Relaxed structures from a DFT study of an O vacancy near the interface of amorphous SiO2 on monolayer MoS2

They can include metastable forms and reference structures, such as a clean host or a free molecule. Learned potentials proposed many of the starting structures, and made any amorphous part.

A reaction's end (H10Mo16O86S32Si41), relaxed in r2SCAN+rVV10:
185
Lattice="12.6898 0 0 0 10.9897 0 0 0 22.2049" pbc="T T T"
S 0.873 0.104 1.547
S 4.045 0.11 1.548
S 7.216 0.106 1.545
S 10.392 0.1 1.543
S 8.806 2.848 1.54
S 2.462 2.859 1.546
S 5.634 2.852 1.547
S 11.979 2.853 1.53
S 0.88 5.612 1.538
S 4.046 5.6 1.549
S 7.214 5.59 1.547
S 10.393 5.603 1.538
S 5.632 8.35 1.545
S 8.81 8.355 1.54
S 11.968 8.348 1.555
S 2.471 8.351 1.577
Mo 0.873 1.939 3.096
Mo 4.049 1.941 3.103
Mo 7.221 1.937 3.103
Mo 10.394 1.937 3.095
Mo 2.459 4.691 3.104
Mo 5.631 4.681 3.105
Mo 8.811 4.679 3.095
Mo 11.979 4.691 3.084
Mo 0.869 7.434 3.108
Mo 4.053 7.427 3.11
Mo 7.227 7.43 3.089
Mo 10.387 7.431 3.103
Mo 2.462 10.191 3.112
Mo 5.631 10.185 3.105
Mo 8.801 10.177 3.1
Mo 11.977 10.18 3.108
S 10.38 0.104 4.649
S 11.981 2.872 4.628
S 5.65 8.34 4.644
S 0.872 0.113 4.663
S 4.048 0.117 4.663
S 7.219 0.107 4.662
S 2.457 2.855 4.659
S 5.636 2.852 4.664
S 8.812 2.852 4.657
S 0.862 5.602 4.657
S 4.048 5.597 4.666
S 7.226 5.599 4.652
S 10.391 5.594 4.651
S 8.798 8.343 4.654
S 11.97 8.347 4.667
S 2.461 8.351 4.666
H 4.839 8.654 6.923
H 2.454 4.345 7.043
O 11.701 1.343 7.126
H 10.999 0.712 7.321
O 4.574 9.441 7.409
H 12.08 6.775 7.512
O 11.275 3.944 7.698
H 10.235 8.3 7.7
O 9.659 9.082 7.714
O 2.063 4.702 7.849
O 11.185 6.632 7.841
O 7.164 9.809 8.014
Si 12.01 2.558 8.164
H 2.817 4.967 8.395
Si 5.624 10.055 8.474
O 5.202 0.616 8.654
Si 10.957 5.227 8.652
Si 8.396 9.012 8.721
O 2.985 2.09 8.8
O 9.404 5.246 9.121
O 8.005 7.478 9.068
Si 1.427 2.358 9.19
O 5.39 3.107 9.339
Si 4.452 1.8 9.446
O 6.682 5.278 9.408
O 11.339 2.178 9.636
Si 8.092 6.013 9.716
O 0.897 0.892 9.816
O 12.006 5.117 9.872
O 5.538 9.323 9.912
O 8.724 9.729 10.13
Si 5.535 4.46 10.2
O 4.084 5.183 10.172
O 1.323 3.433 10.445
O 11.171 10.679 10.447
Si 12.102 1.014 10.485
O 1.671 6.035 10.497
O 3.682 7.657 10.693
Si 0.609 4.845 10.787
O 4.343 1.549 11.046
O 9.073 1.156 11.129
Si 3.171 6.193 11.051
Si 4.51 8.955 11.084
Si 9.665 10.624 11.055
O 8.166 5.971 11.336
O 3.43 10.139 11.298
O 5.839 4.305 11.79
O 12.374 1.435 12.033
O 10.586 5.93 12.017
Si 3.708 0.52 12.116
O 9.167 3.6 12.185
Si 9.171 5.225 12.35
O 6.97 2.109 12.396
Si 8.596 2.092 12.365
O 0.219 4.978 12.374
O 5.397 8.734 12.427
O 0.738 10.063 12.517
O 9.681 10.025 12.569
O 2.333 1.153 12.668
O 3.208 5.939 12.66
O 12.524 7.597 12.759
Si 0.812 0.658 12.894
Si 11.893 6.12 12.945
Si 6.036 3.274 13.014
O 4.752 0.113 13.297
Si 0.703 8.755 13.459
Si 5.733 9.837 13.574
O 7.264 10.316 13.553
O 9.051 1.296 13.721
O 4.632 2.767 13.656
O 2.227 8.204 13.656
Si 8.823 10.667 13.8
O 8.862 5.566 13.891
Si 2.799 6.726 14.021
O 6.836 3.917 14.28
O 0.442 0.858 14.446
O 11.387 6.017 14.486
O 1.6 6.004 14.869
O 4.136 6.839 14.939
O 0.083 9.248 14.89
O 5.46 9.157 15.005
Si 9.866 6.034 15.067
Si 4.033 2.828 15.168
O 2.779 3.812 15.163
O 9.329 10.068 15.194
O 9.252 7.456 15.533
Si 0.269 10.707 15.581
O 3.546 1.381 15.696
Si 6.732 3.679 15.883
Si 1.784 4.8 15.947
Si 4.783 7.981 15.881
O 5.16 3.417 16.185
O 7.576 2.361 16.342
O 9.879 4.99 16.301
Si 9.213 8.885 16.281
O 0.479 3.938 16.425
O 11.731 0.177 16.48
O 1.616 10.699 16.469
O 7.319 4.919 16.756
O 3.62 8.667 16.775
Si 2.662 0.844 16.94
O 5.909 7.416 16.92
O 7.843 9.145 17.134
O 10.506 8.881 17.234
O 2.443 5.403 17.307
O 9.581 1.131 17.535
Si 8.787 4.91 17.494
O 1.879 2.066 17.649
Si 11.129 0.825 17.822
Si 8.319 2.094 17.772
Si 0.586 3.047 17.805
O 3.638 0.105 17.992
Si 6.647 8.421 17.982
O 11.957 2.184 18.154
Si 3.829 9.492 18.159
O 8.88 3.523 18.32
O 9.09 6.149 18.46
O 5.421 9.349 18.558
H 6.722 0.77 18.668
O 12.648 8.532 18.723
Si 11.122 9.084 18.714
O 7.293 1.514 18.878
Si 2.091 5.241 18.899
O 0.935 4.085 19.001
O 11.199 10.692 19.003
O 2.693 8.944 19.167
O 7.373 7.825 19.299
H 3.91 4.08 19.49
O 1.542 6.614 19.51
Si 8.852 7.224 19.648
Si 1.296 8.206 19.595
O 3.417 4.863 19.745
O 10.08 8.297 19.692
O 8.834 6.549 21.109
O 0.91 8.693 21.083
H 8.055 6.059 21.39
H 1.599 8.664 21.759

A reaction's end (H10Mo16O86S32Si41), relaxed in r2SCAN+rVV10:
185
Lattice="12.6898 0 0 0 10.9897 0 0 0 22.2049" pbc="T T T"
S 7.209 0.109 1.548
S 10.386 0.103 1.546
S 8.8 2.85 1.544
S 11.973 2.855 1.535
S 0.873 5.614 1.543
S 7.207 5.592 1.55
S 10.386 5.605 1.542
S 5.625 8.352 1.549
S 8.803 8.357 1.543
S 0.866 0.106 1.551
S 4.038 0.113 1.553
S 2.455 2.861 1.55
S 5.627 2.854 1.551
S 4.039 5.602 1.554
S 2.464 8.354 1.581
S 11.962 8.35 1.558
Mo 0.867 1.941 3.1
Mo 4.043 1.943 3.107
Mo 7.215 1.939 3.107
Mo 10.388 1.939 3.099
Mo 2.452 4.693 3.108
Mo 5.624 4.683 3.109
Mo 8.804 4.681 3.099
Mo 11.972 4.693 3.089
Mo 0.862 7.437 3.112
Mo 4.047 7.429 3.114
Mo 7.221 7.432 3.092
Mo 10.38 7.433 3.106
Mo 2.455 10.193 3.117
Mo 5.625 10.187 3.109
Mo 8.795 10.179 3.103
Mo 11.97 10.182 3.111
S 11.975 2.874 4.633
S 5.644 8.342 4.647
S 0.864 0.115 4.668
S 4.042 0.119 4.668
S 7.212 0.109 4.665
S 10.373 0.105 4.652
S 2.45 2.857 4.663
S 5.629 2.854 4.668
S 8.806 2.854 4.662
S 0.856 5.604 4.661
S 4.041 5.599 4.67
S 7.22 5.601 4.656
S 10.384 5.596 4.655
S 8.792 8.345 4.657
S 2.454 8.354 4.67
S 11.962 8.35 4.67
H 4.852 8.654 6.922
H 2.449 4.347 7.039
O 11.642 1.357 7.118
H 11.087 0.625 7.41
O 4.58 9.434 7.415
H 12.075 6.77 7.49
O 11.28 3.947 7.694
H 10.237 8.298 7.702
O 9.669 9.086 7.722
O 11.184 6.634 7.833
O 2.062 4.695 7.851
O 7.169 9.811 8.016
Si 11.999 2.556 8.162
H 2.817 4.961 8.394
Si 5.629 10.055 8.476
O 5.202 0.615 8.65
Si 10.959 5.23 8.647
Si 8.401 9.013 8.723
O 2.982 2.086 8.797
O 9.407 5.246 9.117
O 8.008 7.477 9.063
Si 1.423 2.359 9.181
O 5.389 3.106 9.335
Si 4.45 1.798 9.442
O 6.685 5.276 9.403
O 11.339 2.181 9.639
Si 8.094 6.012 9.712
O 0.893 0.891 9.811
O 12.007 5.124 9.867
O 5.544 9.328 9.917
O 8.727 9.725 10.135
Si 5.537 4.459 10.195
O 4.086 5.182 10.168
O 1.32 3.433 10.437
O 11.173 10.682 10.447
Si 12.103 1.018 10.487
O 1.674 6.035 10.494
O 3.689 7.656 10.689
Si 0.61 4.846 10.782
O 4.343 1.548 11.042
Si 3.175 6.193 11.047
O 9.074 1.155 11.13
Si 4.513 8.955 11.085
Si 9.667 10.623 11.057
O 8.167 5.97 11.332
O 3.431 10.136 11.299
O 5.84 4.303 11.785
O 12.377 1.436 12.035
O 10.587 5.929 12.014
Si 3.71 0.52 12.114
O 9.168 3.599 12.183
Si 9.172 5.225 12.347
O 6.971 2.108 12.395
Si 8.597 2.091 12.364
O 0.22 4.979 12.369
O 5.399 8.733 12.429
O 0.739 10.063 12.516
O 9.685 10.026 12.571
O 2.335 1.152 12.668
O 3.211 5.938 12.656
O 12.524 7.597 12.754
Si 0.815 0.657 12.895
Si 11.895 6.12 12.941
Si 6.037 3.275 13.011
O 4.756 0.114 13.294
Si 0.704 8.753 13.456
Si 5.735 9.837 13.574
O 7.267 10.315 13.554
O 9.052 1.297 13.721
O 4.633 2.767 13.653
O 2.228 8.202 13.652
Si 8.826 10.668 13.801
O 8.864 5.567 13.888
Si 2.801 6.725 14.017
O 6.837 3.92 14.276
O 0.444 0.856 14.447
O 11.388 6.017 14.482
O 1.602 6.001 14.866
O 4.138 6.839 14.936
O 0.086 9.245 14.887
O 5.459 9.159 15.006
Si 9.868 6.035 15.063
Si 4.035 2.827 15.166
O 2.78 3.808 15.16
O 9.331 10.07 15.195
O 9.255 7.457 15.529
Si 0.274 10.703 15.58
O 3.552 1.38 15.694
Si 6.733 3.681 15.879
Si 1.786 4.798 15.944
Si 4.784 7.98 15.879
O 5.161 3.419 16.181
O 7.578 2.363 16.337
O 9.881 4.992 16.298
Si 9.215 8.884 16.28
O 0.481 3.937 16.423
O 11.737 0.172 16.483
O 1.623 10.694 16.464
O 7.322 4.92 16.752
O 3.621 8.663 16.776
Si 2.666 0.841 16.936
O 5.911 7.414 16.918
O 7.844 9.144 17.133
O 10.507 8.879 17.235
O 2.446 5.401 17.303
O 9.584 1.133 17.525
Si 8.789 4.911 17.491
O 1.879 2.061 17.644
Si 11.131 0.824 17.82
Si 8.322 2.094 17.766
Si 0.588 3.045 17.802
O 3.64 0.103 17.991
Si 6.649 8.418 17.98
O 11.959 2.184 18.152
Si 3.83 9.489 18.158
O 8.882 3.523 18.315
O 9.094 6.148 18.459
O 5.423 9.346 18.557
H 6.728 0.767 18.663
O 12.649 8.538 18.724
Si 11.122 9.085 18.714
O 7.297 1.513 18.872
Si 2.092 5.241 18.894
O 0.941 4.082 18.998
O 11.193 10.694 19.003
O 2.694 8.943 19.168
O 7.374 7.823 19.297
H 3.912 4.085 19.493
O 1.538 6.613 19.502
Si 8.854 7.222 19.647
Si 1.297 8.205 19.594
O 3.419 4.869 19.742
O 10.081 8.296 19.692
O 8.835 6.547 21.108
O 0.911 8.686 21.084
H 8.058 6.056 21.389
H 1.599 8.653 21.761

A reaction's end (H10Mo16O86S32Si41), relaxed in r2SCAN+rVV10:
185
Lattice="12.6898 0 0 0 10.9897 0 0 0 22.2049" pbc="T T T"
S 0.899 0.118 1.577
S 4.074 0.122 1.571
S 7.249 0.119 1.575
S 10.422 0.115 1.577
S 2.486 2.875 1.57
S 5.665 2.869 1.567
S 8.839 2.863 1.571
S 12.005 2.868 1.567
S 0.902 5.624 1.571
S 4.074 5.617 1.572
S 7.246 5.608 1.573
S 10.425 5.616 1.569
S 2.495 8.367 1.6
S 5.662 8.367 1.569
S 8.841 8.375 1.572
S 11.999 8.364 1.583
Mo 10.424 1.949 3.13
Mo 0.9 1.953 3.124
Mo 4.08 1.955 3.121
Mo 7.249 1.952 3.127
Mo 2.488 4.708 3.13
Mo 5.66 4.698 3.128
Mo 8.84 4.697 3.124
Mo 12.007 4.702 3.125
Mo 0.897 7.448 3.138
Mo 4.084 7.444 3.132
Mo 7.255 7.448 3.116
Mo 10.416 7.446 3.131
Mo 2.491 10.207 3.139
Mo 5.661 10.199 3.132
Mo 8.833 10.194 3.136
Mo 12.006 10.194 3.14
S 0.901 0.129 4.695
S 4.078 0.138 4.682
S 7.246 0.125 4.691
S 10.416 0.118 4.691
S 2.491 2.869 4.675
S 5.663 2.868 4.684
S 8.836 2.867 4.684
S 12.01 2.875 4.675
S 0.897 5.616 4.691
S 4.078 5.615 4.689
S 7.252 5.617 4.679
S 10.417 5.612 4.679
S 2.493 8.367 4.69
S 5.677 8.358 4.674
S 8.826 8.356 4.684
S 11.999 8.36 4.697
H 1.536 2.88 6.931
H 11.294 1.542 7.133
H 4.54 8.689 7.054
H 8.475 1.798 7.439
O 4.516 9.602 7.352
H 11.897 6.748 7.487
O 10.703 3.945 7.673
H 10.16 8.2 7.71
O 9.633 9.019 7.713
O 1.068 3.077 7.75
O 10.996 6.605 7.792
O 7.147 9.785 7.932
Si 10.559 2.375 8.092
O 9.013 1.892 8.228
Si 5.631 10.056 8.436
O 5.363 0.631 8.714
Si 10.739 5.232 8.651
Si 8.372 9.048 8.711
O 3.15 2.029 8.986
Si 1.587 2.379 9.118
O 7.927 7.564 9.176
O 9.27 5.342 9.308
O 0.779 0.99 9.45
O 5.534 3.1 9.48
O 6.547 5.423 9.536
Si 4.631 1.774 9.573
O 11.209 2.266 9.588
O 11.933 5.094 9.725
O 5.497 9.212 9.803
Si 7.965 6.125 9.863
O 8.675 9.845 10.079
Si 12.072 1.087 10.282
O 1.237 3.417 10.326
Si 5.496 4.478 10.313
O 3.989 5.05 10.262
O 11.148 10.744 10.307
O 1.594 6.015 10.412
Si 0.518 4.827 10.666
O 3.659 7.584 10.675
Si 3.08 6.137 11.026
Si 4.514 8.88 11.023
Si 9.669 10.696 10.986
O 9.081 1.217 11.134
O 4.529 1.463 11.158
O 3.47 10.093 11.259
O 8.049 6.057 11.483
O 12.471 1.43 11.822
O 5.814 4.342 11.902
O 10.516 5.969 12.005
Si 3.76 0.439 12.136
O 9.129 3.638 12.187
O 0.13 4.937 12.256
O 5.446 8.688 12.34
O 6.969 2.124 12.445
Si 8.591 2.119 12.38
Si 9.115 5.257 12.391
O 0.73 10.023 12.425
O 9.735 10.067 12.493
O 2.357 1.094 12.586
O 3.064 5.919 12.642
O 12.522 7.557 12.723
Si 0.817 0.625 12.762
Si 11.861 6.093 12.891
Si 6.037 3.274 13.086
Si 0.674 8.744 13.41
O 4.73 10.982 13.36
Si 5.787 9.756 13.519
O 7.298 10.294 13.455
O 9.062 1.294 13.717
O 4.645 2.741 13.733
O 2.193 8.204 13.672
Si 8.853 10.658 13.735
O 8.871 5.524 13.956
Si 2.745 6.714 14.015
O 0.387 0.859 14.298
O 6.845 3.907 14.351
O 11.41 5.951 14.448
O 0.017 9.276 14.81
O 1.568 5.997 14.896
O 4.116 6.795 14.891
O 5.596 9.013 14.931
Si 9.915 5.989 15.09
O 9.338 10.024 15.123
Si 4.05 2.84 15.241
O 2.801 3.833 15.232
O 9.325 7.421 15.546
Si 0.232 10.745 15.475
O 3.564 1.392 15.749
Si 4.815 7.919 15.819
Si 6.749 3.67 15.95
Si 1.774 4.811 15.985
Si 9.238 8.87 16.241
O 5.173 3.434 16.261
O 9.943 4.965 16.341
O 1.592 10.715 16.346
O 11.725 0.247 16.404
O 7.571 2.336 16.401
O 0.478 3.929 16.448
O 3.662 8.683 16.664
O 7.375 4.898 16.813
Si 2.628 0.814 16.93
O 5.901 7.349 16.901
O 7.851 9.099 17.077
O 10.528 8.919 17.2
O 2.399 5.438 17.352
Si 8.85 4.875 17.534
O 9.568 1.065 17.557
O 1.833 2.013 17.663
Si 11.137 0.816 17.789
Si 8.336 2.061 17.817
Si 0.568 3.027 17.819
Si 6.657 8.378 17.929
O 3.562 0.038 17.993
O 11.918 2.194 18.149
Si 3.835 9.434 18.092
O 8.939 3.48 18.347
O 9.155 6.103 18.514
O 5.43 9.318 18.494
O 12.661 8.473 18.702
Si 11.154 9.075 18.679
H 6.753 0.756 18.753
O 7.321 1.507 18.946
Si 2.068 5.219 18.942
O 0.932 4.045 19.026
O 11.285 10.68 18.959
O 2.724 8.798 19.077
O 7.391 7.795 19.247
H 3.944 4.106 19.439
O 1.495 6.557 19.611
Si 8.874 7.23 19.64
Si 1.307 8.16 19.583
O 10.09 8.316 19.657
O 3.413 4.839 19.758
O 0.962 8.762 21.041
O 8.839 6.624 21.133
H 8.071 6.116 21.41
H 1.648 8.727 21.718

A reaction's end (H10Mo16O86S32Si41), relaxed in r2SCAN+rVV10:
185
Lattice="12.6898 0 0 0 10.9897 0 0 0 22.2049" pbc="T T T"
S 0.878 0.194 1.527
S 4.05 0.201 1.529
S 7.22 0.199 1.526
S 10.398 0.193 1.527
S 5.637 2.944 1.528
S 8.811 2.944 1.521
S 11.985 2.95 1.513
S 2.466 2.95 1.525
S 0.884 5.705 1.523
S 4.05 5.691 1.529
S 7.218 5.681 1.53
S 10.401 5.697 1.525
S 5.636 8.443 1.524
S 8.816 8.448 1.521
S 11.974 8.44 1.539
S 2.473 8.442 1.558
Mo 0.88 2.031 3.076
Mo 4.052 2.032 3.084
Mo 7.225 2.03 3.083
Mo 10.399 2.033 3.074
Mo 2.464 4.78 3.085
Mo 5.634 4.773 3.087
Mo 8.817 4.774 3.079
Mo 11.985 4.786 3.072
Mo 0.873 7.526 3.094
Mo 4.058 7.518 3.089
Mo 7.231 7.523 3.068
Mo 10.393 7.525 3.087
Mo 2.468 10.281 3.093
Mo 5.636 10.276 3.085
Mo 8.804 10.27 3.082
Mo 11.985 10.271 3.09
S 0.881 0.204 4.643
S 4.053 0.207 4.645
S 7.222 0.2 4.643
S 10.386 0.197 4.628
S 2.461 2.946 4.64
S 5.639 2.943 4.644
S 8.816 2.946 4.638
S 11.988 2.965 4.609
S 0.874 5.692 4.644
S 4.051 5.689 4.646
S 7.229 5.693 4.633
S 10.397 5.69 4.639
S 2.467 8.443 4.647
S 5.654 8.432 4.624
S 8.8 8.436 4.632
S 11.976 8.441 4.653
H 10.983 1.036 6.906
H 4.78 8.598 6.943
O 11.853 1.384 7.138
O 4.537 9.395 7.422
H 10.155 8.176 7.603
O 11.278 3.985 7.714
O 9.625 8.994 7.657
O 11.186 6.681 7.958
O 7.14 9.756 7.996
Si 12.044 2.617 8.169
H 11.878 7.263 8.386
Si 5.605 10.019 8.459
O 5.185 0.584 8.618
Si 10.94 5.258 8.686
Si 8.386 8.962 8.685
O 3.003 2.124 8.803
O 7.998 7.441 9.091
Si 1.453 2.338 9.223
O 9.383 5.176 9.16
O 0.179 8.271 9.184
Si 4.468 1.77 9.437
O 5.44 3.051 9.375
O 6.664 5.26 9.436
O 11.368 2.202 9.635
Si 8.083 5.975 9.738
H 12.469 8.989 9.691
O 0.909 0.879 9.82
H 0.784 7.81 9.78
O 12.008 5.097 9.901
O 5.532 9.32 9.917
O 8.751 9.716 10.07
Si 5.54 4.413 10.227
O 4.074 5.091 10.226
O 11.198 10.659 10.412
Si 12.103 1.018 10.469
O 1.353 3.435 10.459
O 1.659 6.035 10.51
O 3.7 7.599 10.655
Si 0.607 4.828 10.815
O 4.332 1.474 11.026
Si 3.183 6.143 11.049
Si 9.677 10.597 11.015
O 9.102 1.132 11.106
Si 4.507 8.905 11.072
O 3.404 10.064 11.308
O 8.163 5.945 11.36
O 5.868 4.262 11.815
O 12.372 1.407 12.025
O 10.586 5.887 12.038
Si 3.702 0.456 12.104
O 9.166 3.561 12.187
O 6.979 2.05 12.389
Si 8.604 2.048 12.352
O 0.227 4.951 12.401
Si 9.166 5.185 12.362
O 5.392 8.673 12.416
O 0.711 10.021 12.505
O 9.696 9.983 12.523
O 2.329 1.097 12.657
O 3.196 5.921 12.662
O 12.515 7.562 12.76
Si 0.805 0.617 12.885
Si 6.052 3.214 13.024
Si 11.887 6.084 12.969
O 4.758 0.057 13.278
Si 0.691 8.722 13.468
O 7.277 10.259 13.504
Si 5.745 9.784 13.55
O 9.065 1.239 13.699
O 4.639 2.714 13.655
O 2.216 8.179 13.664
Si 8.835 10.61 13.762
O 8.864 5.512 13.909
Si 2.797 6.703 14.027
O 6.856 3.836 14.297
O 0.441 0.82 14.436
O 11.385 5.987 14.508
O 1.604 5.977 14.881
O 4.14 6.815 14.935
O 0.069 9.22 14.892
O 5.492 9.115 14.989
Si 9.861 5.985 15.087
Si 4.031 2.785 15.163
O 2.786 3.783 15.152
O 9.339 10.004 15.153
O 9.242 7.404 15.551
Si 0.258 10.681 15.581
O 3.527 1.342 15.684
Si 6.732 3.615 15.901
Si 4.8 7.953 15.873
Si 1.794 4.765 15.95
O 5.155 3.365 16.187
O 9.878 4.939 16.318
Si 9.219 8.848 16.27
O 7.566 2.297 16.375
O 0.485 3.906 16.423
O 11.714 0.165 16.463
O 1.6 10.668 16.475
O 7.317 4.861 16.766
O 3.638 8.654 16.756
Si 2.653 0.812 16.939
O 5.92 7.389 16.917
O 7.851 9.127 17.121
O 10.518 8.857 17.214
O 2.456 5.357 17.312
Si 8.782 4.86 17.511
O 9.575 1.08 17.565
O 1.876 2.034 17.65
Si 11.131 0.791 17.825
Si 8.313 2.042 17.806
Si 0.583 3.017 17.806
O 3.635 0.078 17.988
Si 6.66 8.4 17.974
Si 3.84 9.466 18.148
O 11.953 2.155 18.151
O 8.877 3.476 18.339
O 9.082 6.103 18.47
O 5.433 9.331 18.546
H 6.725 0.721 18.721
O 12.665 8.484 18.691
Si 11.142 9.043 18.694
O 7.294 1.469 18.919
Si 2.098 5.2 18.904
O 0.933 4.053 19.001
O 11.23 10.649 18.993
O 2.707 8.902 19.15
O 7.388 7.811 19.289
H 3.884 4.005 19.536
O 1.558 6.578 19.509
Si 8.86 7.196 19.645
Si 1.307 8.169 19.579
O 10.099 8.256 19.669
O 3.417 4.814 19.756
O 8.84 6.543 21.113
O 0.906 8.673 21.055
H 8.051 6.089 21.424
H 1.584 8.66 21.743

A reaction's end (H10Mo16O86S32Si41), relaxed in r2SCAN+rVV10:
185
Lattice="12.6898 0 0 0 10.9897 0 0 0 22.2049" pbc="T T T"
S 0.759 0.042 1.538
S 3.929 0.042 1.528
S 7.104 0.04 1.531
S 10.279 0.035 1.535
S 2.343 2.797 1.528
S 5.524 2.791 1.526
S 8.697 2.784 1.526
S 11.868 2.79 1.527
S 0.764 5.541 1.537
S 3.932 5.535 1.536
S 7.107 5.533 1.532
S 10.288 5.535 1.534
S 5.521 8.283 1.536
S 8.697 8.293 1.537
S 11.861 8.28 1.542
S 2.357 8.281 1.569
Mo 0.762 1.876 3.089
Mo 3.934 1.878 3.077
Mo 7.109 1.873 3.085
Mo 10.283 1.874 3.086
Mo 2.349 4.622 3.095
Mo 5.52 4.618 3.088
Mo 8.698 4.615 3.083
Mo 11.868 4.62 3.088
Mo 0.757 7.365 3.102
Mo 3.942 7.36 3.099
Mo 7.115 7.367 3.085
Mo 10.276 7.366 3.093
Mo 2.349 10.126 3.098
Mo 5.517 10.122 3.089
Mo 8.685 10.112 3.093
Mo 11.867 10.112 3.096
S 7.1 0.047 4.649
S 10.268 0.037 4.633
S 3.933 0.062 4.638
S 2.352 2.787 4.643
S 5.521 2.787 4.642
S 8.696 2.788 4.643
S 11.869 2.794 4.638
S 7.112 5.532 4.64
S 10.275 5.527 4.639
S 5.532 8.28 4.636
S 0.76 0.049 4.655
S 0.757 5.533 4.657
S 3.939 5.529 4.654
S 2.352 8.287 4.655
S 8.688 8.279 4.65
S 11.86 8.28 4.657
H 4.727 8.913 6.84
H 10.73 0.506 7.026
H 11.743 6.638 7.159
O 11.279 1.242 7.329
O 4.587 9.724 7.34
O 10.792 3.888 7.693
O 10.936 6.573 7.682
H 10.221 8.322 7.673
O 9.732 9.159 7.75
O 7.202 9.82 7.946
O 8.961 1.947 8.205
Si 10.518 2.376 8.222
H 0.412 0.564 8.37
Si 5.689 10.104 8.458
Si 10.781 5.232 8.608
Si 1.79 2.868 8.697
Si 8.434 9.096 8.714
O 5.441 0.659 8.843
H 8.304 2.362 8.771
O 3.233 2.137 9.021
O 8.069 7.571 9.105
O 0.691 0.834 9.259
O 9.31 5.29 9.287
O 6.601 5.479 9.538
Si 4.686 1.839 9.636
O 5.654 3.135 9.553
O 11.225 2.348 9.698
O 11.99 5.195 9.67
Si 8.04 6.15 9.832
O 5.54 9.18 9.776
O 8.683 9.854 10.118
O 1.302 3.485 10.194
Si 12.098 1.109 10.26
Si 5.564 4.538 10.345
O 4.054 5.096 10.273
O 11.128 10.803 10.347
O 1.652 6.072 10.409
Si 0.574 4.869 10.61
O 3.708 7.625 10.767
Si 4.594 8.917 11.04
Si 9.656 10.731 11.024
O 9.033 1.245 11.148
Si 3.126 6.167 11.051
O 4.565 1.56 11.228
O 3.583 10.159 11.274
O 8.124 6.114 11.452
O 0.007 1.448 11.712
O 5.883 4.427 11.939
O 10.576 5.991 11.974
Si 3.849 0.486 12.187
O 9.157 3.677 12.172
O 0.174 4.94 12.203
O 5.559 8.749 12.338
Si 8.61 2.168 12.412
Si 9.17 5.301 12.371
O 0.816 10.018 12.412
O 6.995 2.186 12.504
O 9.765 10.117 12.529
O 2.451 1.08 12.716
O 3.088 5.899 12.659
O 12.595 7.562 12.7
Si 0.908 0.617 12.754
Si 11.925 6.1 12.856
Si 6.079 3.358 13.13
O 4.823 0.035 13.402
Si 0.738 8.744 13.405
O 7.363 10.342 13.537
Si 5.859 9.786 13.553
O 9.124 1.353 13.736
O 2.251 8.2 13.687
O 4.693 2.828 13.78
Si 8.914 10.716 13.787
O 8.928 5.575 13.933
Si 2.788 6.704 14.03
O 0.332 0.861 14.242
O 6.901 3.984 14.389
O 11.473 5.96 14.413
O 0.061 9.282 14.793
O 1.609 6.003 14.921
O 4.169 6.777 14.891
O 5.634 9.007 14.937
Si 9.982 6.03 15.063
O 9.423 10.088 15.167
Si 4.121 2.895 15.299
O 2.847 3.85 15.312
Si 0.276 10.76 15.443
O 9.411 7.473 15.51
O 3.688 1.431 15.805
Si 4.858 7.906 15.821
Si 6.818 3.729 15.986
Si 1.81 4.839 16.034
Si 9.293 8.898 16.249
O 1.687 10.752 16.227
O 5.244 3.506 16.309
O 10.011 5.01 16.316
O 11.822 0.244 16.443
O 7.641 2.388 16.416
O 0.518 3.952 16.494
O 3.698 8.659 16.664
Si 2.691 0.818 16.915
O 7.458 4.947 16.85
O 5.948 7.339 16.898
O 7.886 9.103 17.055
O 10.558 8.933 17.235
O 2.42 5.488 17.396
O 9.638 1.085 17.545
Si 8.948 4.915 17.534
O 1.869 1.993 17.656
Si 11.202 0.825 17.811
Si 8.426 2.104 17.82
Si 0.627 3.026 17.849
Si 6.702 8.375 17.919
O 3.572 0.006 17.995
Si 3.868 9.408 18.094
O 11.972 2.204 18.183
O 9.056 3.516 18.335
O 9.267 6.143 18.508
O 5.468 9.303 18.488
O 0.014 8.483 18.693
Si 11.199 9.089 18.707
H 6.859 0.808 18.795
O 7.419 1.57 18.966
Si 2.108 5.24 18.986
O 11.328 10.694 18.986
O 1.017 4.024 19.064
O 2.768 8.758 19.081
O 7.452 7.798 19.23
H 4.016 4.176 19.479
Si 8.934 7.244 19.646
Si 1.335 8.164 19.596
O 1.494 6.557 19.667
O 10.142 8.337 19.698
O 3.47 4.901 19.791
O 0.973 8.816 21.026
O 8.864 6.607 21.123
H 8.07 6.133 21.39
H 1.621 8.74 21.738
